Relaxed structures from a DFT study of an N vacancy near the interface of SiO2 on Si3N4

They can include metastable forms and reference structures, such as a clean host or a free molecule. Learned potentials proposed many of the starting structures, and made any amorphous part.

A periodic cell (H11N80O75Si97, net moment 1 μB), relaxed in r2SCAN:
263
Lattice="11.3 0 0 0 11.3 0 0.0291 0.0511 25.4063" pbc="T T T"
Si 6.865 8.625 0.24
O 6.306 10.155 0.174
N 1.783 6.442 0.321
Si 3.22 9.716 0.295
O 10.453 10.582 0.341
O 8.979 5.883 0.367
N 10.709 7.849 0.416
Si 9.594 2.251 0.756
O 4.979 5.92 0.814
N 4.185 8.353 0.812
N 1.67 9.254 0.838
O 11.053 2.93 0.968
Si 1.121 1.996 1.1
Si 6.103 4.805 1.148
N 3.765 11.128 1.104
Si 3.466 3.786 1.338
Si 5.497 10.9 1.327
N 8.284 3.092 1.4
Si 9.994 6.591 1.405
N 6.251 1.025 1.71
O 2.539 2.498 1.696
N 5.073 3.498 1.783
N 6.646 7.97 1.825
N 9.242 0.854 1.918
Si 1.514 6.1 1.94
Si 10.602 11.098 1.898
N 11.19 5.485 1.991
Si 7.749 1.59 2.172
N 0.618 0.88 2.283
N 2.688 4.924 2.322
Si 5.037 8.384 2.374
N 7.066 5.302 2.514
Si 1.327 9.153 2.538
H 10.296 8.954 2.724
Si 5.482 2.145 2.804
N 10.983 9.7 2.825
N 5.171 10.022 2.828
Si 7.987 3.915 2.886
N 9.157 7.078 2.892
Si 3.722 10.987 2.908
Si 7.408 6.974 3.003
N 1.501 7.516 3.03
H 3.746 6.725 3.422
N 7.05 2.543 3.525
Si 10.955 4.658 3.483
N 2.331 10.164 3.519
N 4.246 1.234 3.664
N 4.471 7.388 3.654
H 9.736 1.444 3.795
N 0.835 3.432 3.762
N 9.407 4.022 3.841
Si 0.659 1.701 3.908
Si 2.355 4.228 3.85
N 10.422 1.349 4.539
N 11.187 6.019 4.628
Si 9.696 6.815 4.565
N 6.896 7.467 4.63
N 2.454 5.667 4.703
Si 1.372 6.91 4.686
N 1.877 1.087 4.973
N 3.379 3.486 5
Si 3.459 1.825 5.134
Si 5.305 7.162 5.149
Si 1.812 10.64 5.129
H 7.691 2.311 5.222
Si 9.86 9.819 5.222
N 8.602 5.83 5.507
Si 9.088 4.229 5.55
N 9.447 8.172 5.584
N 0.275 10.126 5.747
Si 3.328 4.98 5.943
Si 9.686 1.188 6.047
N 8.331 2.539 6.019
N 4.916 5.596 5.982
Si 7.924 7.384 6.127
N 8.861 10.984 6.128
N 1.842 7.698 6.157
N 3.05 10.133 6.223
H 5.549 10.66 6.309
H 11.124 4.722 6.384
N 4.97 8.217 6.499
N 10.368 4.084 6.62
N 4.187 1.523 6.671
Si 3.314 8.501 6.754
Si 4.302 11.107 6.915
N 2.228 5.177 7.316
N 10.737 0.914 7.351
Si 5.865 5.287 7.401
N 6.983 6.609 7.42
N 7.466 9.069 7.377
Si 0.287 10.617 7.417
Si 7.496 2.41 7.625
N 6.152 3.517 7.585
Si 8.001 10.645 7.594
Si 1.781 6.818 7.678
Si 6.184 8.122 7.833
N 6.872 0.786 7.902
Si 4.711 2.551 8.044
N 1.663 0.235 8.064
Si 10.305 3.766 8.287
N 3.134 7.655 8.293
Si 0.614 1.499 8.449
N 0.629 3.158 8.417
N 8.982 2.661 8.518
Si 1.995 4.116 8.623
N 4.263 10.852 8.641
N 3.321 3.15 8.846
N 4.912 5.521 8.809
N 0.51 7.147 8.82
N 8.926 10.935 9.069
Si 5.717 0.353 9.188
Si 0.384 8.876 9.187
Si 4.261 6.983 9.418
Si 2.659 11.027 9.367
Si 9.465 1.275 9.463
N 10.236 4.957 9.494
N 5.536 8.148 9.462
H 5.281 4.973 9.581
N 5.132 1.855 9.657
H 9.313 5.293 9.74
N 11.117 1.127 9.944
N 1.878 9.601 9.888
N 1.712 4.985 10.089
Si 0.241 5.902 10.094
N 6.48 10.6 10.254
Si 3.611 2.334 10.375
N 2.439 1.052 10.605
Si 8.098 11.031 10.585
N 8.475 1.426 10.837
N 10.982 8.855 10.789
Si 5.824 9.13 10.827
H 8.844 7.276 10.862
N 3.866 6.497 11.034
Si 2.894 5.061 11.334
Si 0.686 0.856 11.364
Si 1.265 9.263 11.438
Si 10.009 7.717 11.644
N 3.657 3.514 11.674
N 11.157 6.392 11.731
O 7 8.713 11.912
N 4.445 9.2 11.916
N 8.708 10.688 12.185
Si 3.772 7.652 12.31
N 1.023 10.709 12.277
Si 9.081 1.114 12.386
N 2.05 8.035 12.392
N 10.775 1.582 12.551
O 2.154 5.422 12.747
O 5.618 4.748 12.912
Si 1.114 6.663 12.889
Si 7.418 9.921 12.966
N 6.086 11.064 12.995
Si 4.527 3.554 13.219
N 9.636 8.22 13.248
Si 4.607 10.265 13.312
O 8.041 1.635 13.549
O 5.407 2.251 13.544
H 10.156 9.066 13.467
O 3.288 11.186 13.559
N 4.673 7.063 13.739
Si 1.728 10.779 13.816
Si 6.517 1.153 13.895
Si 6.031 5.975 13.887
O 7.49 6.75 13.859
Si 0.08 1.881 14.104
O 1.168 3.07 14.167
O 0.806 6.914 14.477
Si 8.45 7.952 14.464
O 0.881 0.567 14.622
O 3.586 3.747 14.575
N 7.578 9.438 14.618
O 1.557 9.446 14.68
N 4.856 9.56 14.894
O 10.219 2.167 15.172
Si 4.525 7.928 15.233
O 6.206 5.18 15.304
O 6.428 0.546 15.419
Si 2.238 3.281 15.383
Si 1.531 8.026 15.433
Si 6.308 10.205 15.606
O 3.049 7.614 15.803
O 9.172 7.766 15.899
O 2.439 1.861 16.204
O 5.634 7.413 16.329
O 1.526 4.34 16.441
Si 6.348 5.986 16.695
Si 10.23 1.983 16.772
O 10.531 5.796 16.804
O 0.82 8.242 16.862
O 0.093 0.974 17.24
O 8.748 1.521 17.156
Si 9.333 6.806 17.189
O 6.193 9.99 17.223
Si 1.7 0.898 17.34
O 7.85 6.129 17.294
Si 0.209 4.65 17.386
O 10.551 3.366 17.51
O 1.977 10.575 17.465
O 5.509 5.139 17.746
Si 1.223 9.253 18.08
O 4.702 2.793 18.369
Si 7.986 1.785 18.546
O 7.301 3.255 18.589
O 9.694 7.521 18.616
Si 5.847 10.773 18.606
O 4.385 0.158 18.739
O 6.835 0.714 18.734
O 2.272 1.583 18.698
Si 5.822 3.911 18.733
O 11.104 9.718 18.721
O 0.578 5.061 18.894
Si 3.834 1.642 19.113
O 2.086 8.384 19.179
Si 9.994 8.845 19.522
O 9.069 1.487 19.703
O 8.568 9.56 19.76
O 6.04 9.825 19.916
O 5.736 4.602 20.186
O 3.813 6.521 20.193
Si 0.719 4.945 20.499
Si 2.491 7.444 20.461
O 3.91 2.09 20.665
O 1.816 3.779 20.735
Si 7.375 9.817 20.843
O 1.295 6.419 20.918
O 10.621 8.736 21.033
Si 4.816 5.584 21.083
Si 8.974 0.97 21.233
O 10.639 4.522 21.305
Si 3.112 3.207 21.516
O 7.678 11.296 21.489
O 10.256 0.054 21.593
O 2.886 8.425 21.704
O 8.944 2.381 22.036
O 3.972 4.51 21.97
O 5.755 6.523 21.982
O 7.27 8.678 21.997
Si 10.858 9.949 22.116
O 1.138 10.251 22.348
Si 10.021 3.524 22.472
O 2.635 2.411 22.819
Si 6.787 7.383 22.873
Si 2.199 9.184 22.945
O 11.254 2.646 23.022
O 8.047 6.438 23.282
O 10.158 9.464 23.487
Si 1.384 2.889 23.696
O 9.295 4.289 23.712
O 1.447 4.57 23.757
O 1.276 8.123 23.765
O 3.68 6.506 24.005
O 3.233 9.805 24.046
N 6.094 7.786 24.391
Si 8.295 5.33 24.452
Si 2.544 5.46 24.577
H 9.45 1.804 24.8
O 1.466 1.846 24.941
O 6.902 4.732 25.083
Si 4.695 7.15 25.136
Si 9.952 9.252 25.069
O 3.364 4.196 25.193
O 8.428 8.873 25.295
Si 1.067 7.963 25.355

A periodic cell (H11N80O75Si97, charge +3), relaxed in HSE06:
263
Lattice="11.3 0 0 0 11.3 0 0.0291 0.0511 25.4063" pbc="T T T"
Si 6.876 8.658 0.209
O 6.296 10.17 0.151
Si 3.207 9.729 0.306
O 8.98 5.905 0.383
N 1.789 6.463 0.356
N 10.721 7.877 0.446
O 10.488 10.594 0.376
Si 9.619 2.262 0.749
O 5.003 5.955 0.834
N 4.195 8.369 0.809
N 1.674 9.257 0.898
O 11.069 2.947 1.017
Si 1.141 2.026 1.118
Si 6.111 4.81 1.113
N 3.767 11.134 1.118
N 8.274 3.099 1.343
Si 5.498 10.911 1.305
Si 3.474 3.823 1.351
Si 10.027 6.603 1.379
N 6.256 1.028 1.685
O 2.545 2.546 1.743
N 5.082 3.525 1.775
N 6.658 8.011 1.823
N 9.261 0.885 1.926
Si 10.61 11.13 1.92
N 11.199 5.5 2.02
Si 1.522 6.129 1.972
Si 7.76 1.599 2.132
N 0.655 0.889 2.292
Si 5.04 8.403 2.338
N 2.71 4.965 2.36
N 7.094 5.314 2.492
Si 1.294 9.177 2.582
Si 5.498 2.158 2.761
Si 8.012 3.894 2.844
N 5.189 10.027 2.83
Si 7.44 6.962 2.882
N 9.165 7.119 2.885
H 10.282 9.023 2.872
N 10.969 9.771 2.91
Si 3.741 11 2.897
N 1.461 7.53 3.097
H 3.828 6.681 3.397
N 7.048 2.558 3.464
Si 10.971 4.587 3.456
N 2.371 10.155 3.541
N 4.538 7.363 3.639
N 4.282 1.241 3.658
N 0.864 3.406 3.791
N 9.49 3.811 3.758
Si 0.695 1.678 3.894
Si 2.368 4.222 3.853
H 9.704 1.635 4.218
Si 9.625 6.685 4.499
N 10.519 1.235 4.661
N 2.414 5.653 4.746
N 11.124 5.964 4.664
Si 1.312 6.882 4.718
N 6.942 7.664 4.766
N 1.931 1.091 4.969
N 3.422 3.494 4.993
Si 3.5 1.831 5.112
N 8.386 5.486 5.097
Si 1.873 10.668 5.113
H 7.417 2.429 5.191
Si 5.249 7.2 5.168
Si 9.042 3.953 5.462
Si 8.068 9.04 5.687
N 8.614 10.669 5.729
Si 10.239 11.269 5.704
N 9.23 7.803 5.785
N 0.331 10.244 5.779
Si 3.314 4.947 5.948
N 8.056 2.665 5.967
N 4.903 5.627 6
Si 7.865 6.693 6.055
N 1.791 7.647 6.229
N 2.991 10.095 6.297
H 5.469 10.65 6.294
H 10.791 5.006 6.428
N 4.935 8.22 6.519
N 4.154 1.502 6.689
N 10.117 4.305 6.714
Si 3.259 8.467 6.8
Si 4.24 11.1 6.937
N 7.316 9.249 7.257
N 2.236 5.068 7.353
Si 5.769 5.211 7.446
Si 7.875 10.875 7.36
N 10.419 0.225 7.543
Si 7.454 2.466 7.541
N 6.971 6.514 7.452
Si 0.463 10.254 7.502
N 6.048 3.496 7.666
Si 1.814 6.696 7.72
Si 6.177 8.09 7.769
N 6.791 0.828 7.882
N 1.561 0.165 8.113
Si 4.661 2.493 8.088
N 0.514 2.965 8.283
Si 10.224 3.725 8.288
N 3.139 7.612 8.317
N 9.218 11.294 8.331
Si 0.376 1.299 8.477
N 8.899 2.662 8.527
Si 1.906 3.942 8.605
N 4.219 10.815 8.652
N 4.862 5.49 8.843
N 3.268 3.051 8.883
N 0.572 6.976 8.901
Si 5.674 0.309 9.171
Si 0.526 8.669 9.249
Si 4.284 6.971 9.434
N 5.64 8.089 9.41
Si 2.616 11.017 9.4
Si 9.21 1.294 9.543
N 10.253 4.817 9.608
H 5.227 4.928 9.603
N 5.085 1.779 9.715
N 1.926 9.544 9.933
N 10.887 1.053 9.979
H 9.343 5.002 10.006
N 1.692 4.795 10.12
Si 0.265 5.748 10.172
N 6.583 10.57 10.156
Si 3.556 2.285 10.421
N 2.325 1.04 10.6
H 8.903 7.118 10.842
N 11.009 8.774 10.78
Si 6.039 9.053 10.764
N 8.234 1.491 10.911
N 3.858 6.479 11.022
Si 0.603 0.87 11.348
Si 2.912 5.006 11.333
Si 7.316 0.117 11.426
Si 1.263 9.271 11.469
Si 10.064 7.604 11.588
N 3.638 3.453 11.718
N 11.228 6.351 11.801
O 7.307 8.751 11.799
N 4.692 9.122 11.834
Si 3.855 7.661 12.281
N 0.903 10.711 12.25
N 8.749 10.917 12.329
Si 9.152 1.312 12.428
N 2.138 8.095 12.405
N 10.826 1.755 12.502
N 6.12 0.101 12.689
O 2.218 5.446 12.751
Si 1.221 6.704 12.919
O 5.513 4.735 12.96
Si 8.187 9.514 12.97
Si 4.82 10.31 13.114
N 9.496 8.264 13.177
Si 4.439 3.536 13.312
O 3.382 11.018 13.251
O 8.051 1.94 13.476
H 10.283 8.734 13.633
N 4.708 7.099 13.718
Si 1.832 10.856 13.67
O 5.378 2.327 13.785
Si 6.593 1.302 13.868
Si 5.964 5.928 13.943
O 7.48 6.633 13.888
Si 0.158 1.983 14.085
O 1.394 0.965 14.233
O 0.828 7.093 14.45
O 0.867 3.372 14.464
O 3.432 3.729 14.588
Si 8.395 7.77 14.595
N 7.702 9.341 14.605
O 1.44 9.677 14.683
N 5.064 9.659 14.706
O 10.28 1.616 15.108
Si 4.607 8.066 15.146
O 6.676 0.513 15.268
O 6.105 5.189 15.373
Si 1.556 8.231 15.408
Si 2.131 3.392 15.527
Si 6.46 10.222 15.537
O 3.107 7.912 15.678
O 9.292 7.665 15.887
O 2.274 1.968 16.339
O 5.669 7.496 16.261
O 1.673 4.549 16.594
Si 10.267 1.851 16.717
Si 6.299 6.045 16.736
O 0.878 8.32 16.849
O 10.549 5.805 16.91
O 10.697 3.332 17.084
O 6.236 10.062 17.136
O 8.762 1.603 17.159
O 7.824 6.193 17.265
Si 9.345 6.783 17.272
O 0.068 0.896 17.392
Si 0.246 4.644 17.405
Si 1.677 0.923 17.485
O 2.012 10.609 17.541
O 5.481 5.241 17.822
Si 1.261 9.274 18.127
O 4.686 2.857 18.397
Si 7.995 1.858 18.549
O 7.285 3.316 18.557
Si 5.884 10.819 18.557
O 4.431 0.215 18.699
O 6.873 0.751 18.681
O 9.663 7.538 18.662
O 2.294 1.589 18.817
Si 5.81 3.966 18.761
O 11.13 9.689 18.756
O 0.428 4.838 18.971
Si 3.873 1.674 19.159
O 2.122 8.372 19.182
Si 10.001 8.86 19.566
O 9.051 1.575 19.728
O 8.586 9.593 19.766
O 6.07 9.845 19.842
O 5.759 4.62 20.224
O 3.824 6.521 20.24
Si 2.492 7.429 20.472
Si 0.712 4.894 20.55
O 3.977 2.106 20.71
O 1.851 3.779 20.798
O 1.278 6.399 20.846
Si 7.371 9.846 20.821
Si 4.832 5.59 21.121
O 10.608 8.749 21.075
Si 8.957 0.998 21.242
O 10.652 4.515 21.389
O 7.656 11.326 21.464
O 10.232 0.067 21.59
Si 3.156 3.208 21.561
O 2.84 8.414 21.725
O 4.006 4.515 22.016
O 5.772 6.532 22.01
O 7.252 8.707 21.977
O 8.947 2.378 22.091
Si 10.843 9.98 22.135
O 1.121 10.272 22.372
Si 10.027 3.511 22.527
O 2.663 2.416 22.86
Si 6.81 7.406 22.86
Si 2.175 9.199 22.956
O 11.263 2.641 23.082
O 8.076 6.477 23.292
O 10.149 9.502 23.516
Si 1.405 2.901 23.714
O 9.302 4.293 23.756
O 1.456 4.582 23.788
O 1.263 8.147 23.802
O 3.676 6.53 24.028
O 3.205 9.815 24.07
Si 8.308 5.356 24.446
N 6.115 7.799 24.392
Si 2.543 5.482 24.593
H 9.524 1.794 24.8
O 1.5 1.878 24.976
O 6.906 4.77 25.067
Si 4.712 7.163 25.128
Si 9.967 9.287 25.09
O 3.373 4.234 25.218
Si 1.077 7.983 25.384
O 8.449 8.91 25.354

A periodic cell (H11N80O75Si97, charge +2, net moment 1 μB), relaxed in HSE06:
263
Lattice="11.3 0 0 0 11.3 0 0.0291 0.0511 25.4063" pbc="T T T"
O 6.257 10.11 0.141
Si 6.832 8.595 0.216
O 8.945 5.862 0.345
N 1.752 6.424 0.33
Si 3.175 9.688 0.302
N 10.683 7.83 0.429
O 10.46 10.544 0.366
Si 9.596 2.186 0.723
O 4.976 5.877 0.777
N 4.151 8.319 0.785
N 1.639 9.223 0.888
O 11.044 2.885 0.969
Si 1.121 1.973 1.083
Si 6.088 4.73 1.061
N 3.733 11.092 1.114
N 8.253 3.023 1.305
Si 3.445 3.782 1.328
Si 5.465 10.855 1.297
Si 9.973 6.558 1.364
N 6.231 0.971 1.662
O 2.516 2.505 1.714
N 5.051 3.456 1.73
N 6.584 7.923 1.8
N 9.241 0.824 1.913
Si 1.484 6.086 1.946
Si 10.593 11.077 1.914
N 11.164 5.458 1.989
Si 7.736 1.535 2.11
N 0.644 0.838 2.257
N 2.686 4.931 2.332
Si 4.98 8.353 2.333
N 7.069 5.213 2.418
Si 1.272 9.141 2.579
Si 5.477 2.105 2.739
Si 7.996 3.828 2.807
N 9.09 7.04 2.843
N 5.157 9.98 2.813
Si 7.338 6.856 2.88
H 10.255 8.98 2.876
N 10.948 9.722 2.902
Si 3.716 10.957 2.901
N 1.427 7.489 3.064
N 7.033 2.497 3.44
Si 10.947 4.552 3.429
H 3.593 6.76 3.353
N 2.342 10.119 3.547
N 4.346 7.378 3.613
N 4.263 1.205 3.654
N 0.848 3.379 3.743
N 9.47 3.772 3.726
Si 2.345 4.195 3.83
Si 0.694 1.653 3.851
H 9.686 1.557 4.116
Si 9.592 6.629 4.44
N 6.754 7.271 4.54
N 10.515 1.241 4.593
N 11.104 5.954 4.634
N 2.361 5.614 4.731
Si 1.292 6.866 4.696
N 1.915 1.072 4.948
N 3.375 3.468 4.986
Si 3.483 1.81 5.112
N 8.453 5.452 5.124
Si 5.146 7.088 5.085
Si 1.859 10.648 5.128
H 7.389 2.414 5.225
Si 9.06 3.91 5.452
N 9.117 7.792 5.659
Si 10.356 0.167 5.846
N 0.331 10.255 5.82
Si 7.699 6.692 5.855
N 8.044 2.663 5.978
Si 3.238 4.916 5.955
N 4.807 5.584 6.012
N 8.764 10.815 6.024
Si 8.441 9.204 6.056
N 1.812 7.655 6.183
N 3.018 10.12 6.298
H 10.834 4.917 6.411
N 4.959 8.2 6.434
H 5.494 10.654 6.368
N 4.151 1.521 6.697
N 10.174 4.198 6.682
Si 3.29 8.48 6.748
Si 4.252 11.121 6.972
N 6.94 6.535 7.347
N 2.198 5.111 7.364
Si 5.74 5.23 7.423
N 7.372 9.274 7.356
N 10.645 0.532 7.491
Si 0.492 10.437 7.547
Si 7.471 2.492 7.569
Si 7.929 10.927 7.637
N 6.056 3.529 7.671
Si 1.811 6.755 7.705
Si 6.178 8.096 7.71
N 6.783 0.885 7.903
Si 4.666 2.531 8.092
N 1.666 0.247 8.194
Si 10.24 3.719 8.296
N 3.158 7.655 8.284
N 0.551 3.042 8.362
Si 0.446 1.38 8.52
N 8.924 2.625 8.553
Si 1.919 4.01 8.641
N 4.259 10.852 8.692
N 4.879 5.537 8.845
N 3.282 3.108 8.9
N 0.583 7.07 8.896
N 8.996 11.019 8.939
Si 5.687 0.376 9.202
Si 0.55 8.775 9.253
Si 4.295 7.022 9.418
N 5.657 8.137 9.377
Si 2.676 11.056 9.467
Si 9.262 1.279 9.631
N 10.257 4.891 9.558
H 5.26 4.987 9.605
N 5.097 1.844 9.734
H 9.338 5.207 9.835
N 10.961 1.134 10.04
N 1.979 9.579 9.973
N 1.707 4.879 10.138
Si 0.272 5.819 10.149
N 6.581 10.645 10.2
Si 3.574 2.34 10.44
N 2.388 1.077 10.678
Si 6.062 9.1 10.743
H 8.936 7.186 10.822
N 11.045 8.839 10.801
N 8.274 1.598 11.006
N 3.877 6.533 11.018
Si 2.928 5.066 11.345
Si 7.364 0.189 11.448
Si 0.647 0.917 11.396
Si 1.293 9.315 11.493
Si 10.091 7.668 11.581
N 3.648 3.511 11.735
N 11.244 6.406 11.793
O 7.329 8.789 11.787
N 4.726 9.156 11.837
Si 3.878 7.703 12.28
N 0.939 10.748 12.292
N 2.167 8.139 12.434
N 8.784 10.961 12.357
Si 9.179 1.363 12.495
N 10.858 1.784 12.566
N 6.167 0.127 12.728
O 2.237 5.496 12.77
Si 1.233 6.75 12.917
O 5.536 4.761 12.96
Si 8.196 9.558 12.964
Si 4.859 10.336 13.121
N 9.509 8.306 13.176
Si 4.456 3.567 13.321
O 3.429 11.052 13.274
O 8.088 1.955 13.586
H 10.291 8.788 13.627
N 4.729 7.123 13.718
Si 1.882 10.892 13.694
O 5.401 2.36 13.794
Si 6.612 1.329 13.912
Si 5.988 5.956 13.934
O 7.501 6.663 13.882
Si 0.201 1.996 14.128
O 1.463 1.008 14.263
O 0.826 7.139 14.449
O 0.882 3.397 14.514
O 3.454 3.747 14.612
Si 8.414 7.805 14.582
N 7.714 9.37 14.606
O 1.491 9.721 14.72
N 5.077 9.669 14.717
Si 4.619 8.076 15.149
O 10.338 1.594 15.157
O 6.652 0.535 15.315
O 6.132 5.207 15.36
Si 1.575 8.258 15.409
Si 6.468 10.234 15.544
Si 2.157 3.413 15.557
O 3.12 7.912 15.686
O 9.293 7.684 15.887
O 5.674 7.5 16.272
O 2.284 1.993 16.386
O 1.698 4.57 16.625
Si 6.313 6.051 16.728
Si 10.288 1.86 16.753
O 0.885 8.337 16.849
O 10.562 5.819 16.893
O 10.705 3.35 17.104
O 6.252 10.048 17.145
O 8.774 1.611 17.168
O 7.836 6.194 17.265
Si 9.353 6.79 17.259
Si 0.257 4.664 17.407
O 0.078 0.922 17.466
Si 1.687 0.936 17.521
O 2.012 10.619 17.566
O 5.497 5.23 17.805
Si 1.254 9.28 18.133
O 4.699 2.845 18.383
Si 8 1.848 18.555
O 7.294 3.308 18.571
Si 5.892 10.807 18.557
O 4.441 0.208 18.7
O 6.877 0.744 18.684
O 9.668 7.533 18.657
Si 5.817 3.96 18.752
O 11.12 9.691 18.76
O 2.312 1.585 18.856
O 0.423 4.869 18.973
Si 3.897 1.669 19.165
O 2.102 8.367 19.189
Si 9.996 8.852 19.566
O 9.055 1.548 19.729
O 8.578 9.579 19.767
O 6.065 9.83 19.842
O 5.744 4.616 20.211
O 3.8 6.51 20.223
Si 2.474 7.422 20.476
Si 0.711 4.886 20.552
O 4.012 2.114 20.71
O 1.858 3.772 20.773
Si 7.362 9.825 20.825
O 1.268 6.39 20.867
Si 4.813 5.585 21.106
O 10.598 8.726 21.072
Si 8.945 0.974 21.243
O 10.648 4.487 21.374
Si 3.157 3.201 21.549
O 7.638 11.309 21.463
O 10.211 11.337 21.596
O 2.826 8.406 21.724
O 3.997 4.51 22.009
O 5.75 6.537 21.977
O 7.246 8.688 21.977
O 8.929 2.358 22.08
Si 10.818 9.949 22.146
O 1.094 10.25 22.377
Si 10.022 3.482 22.511
O 2.655 2.393 22.832
Si 6.791 7.382 22.852
O 11.257 2.598 23.046
Si 2.151 9.178 22.96
O 8.049 6.431 23.258
O 10.105 9.462 23.51
Si 1.393 2.868 23.69
O 9.301 4.265 23.732
O 1.429 4.55 23.748
O 1.234 8.123 23.793
O 3.64 6.493 24.002
O 3.178 9.797 24.065
Si 8.282 5.309 24.415
N 6.086 7.753 24.374
Si 2.508 5.449 24.572
H 9.503 1.712 24.774
O 1.491 1.833 24.94
O 6.882 4.695 25.008
Si 4.681 7.115 25.11
Si 9.925 9.239 25.089
O 3.322 4.188 25.192
Si 1.04 7.949 25.377
O 8.407 8.86 25.356
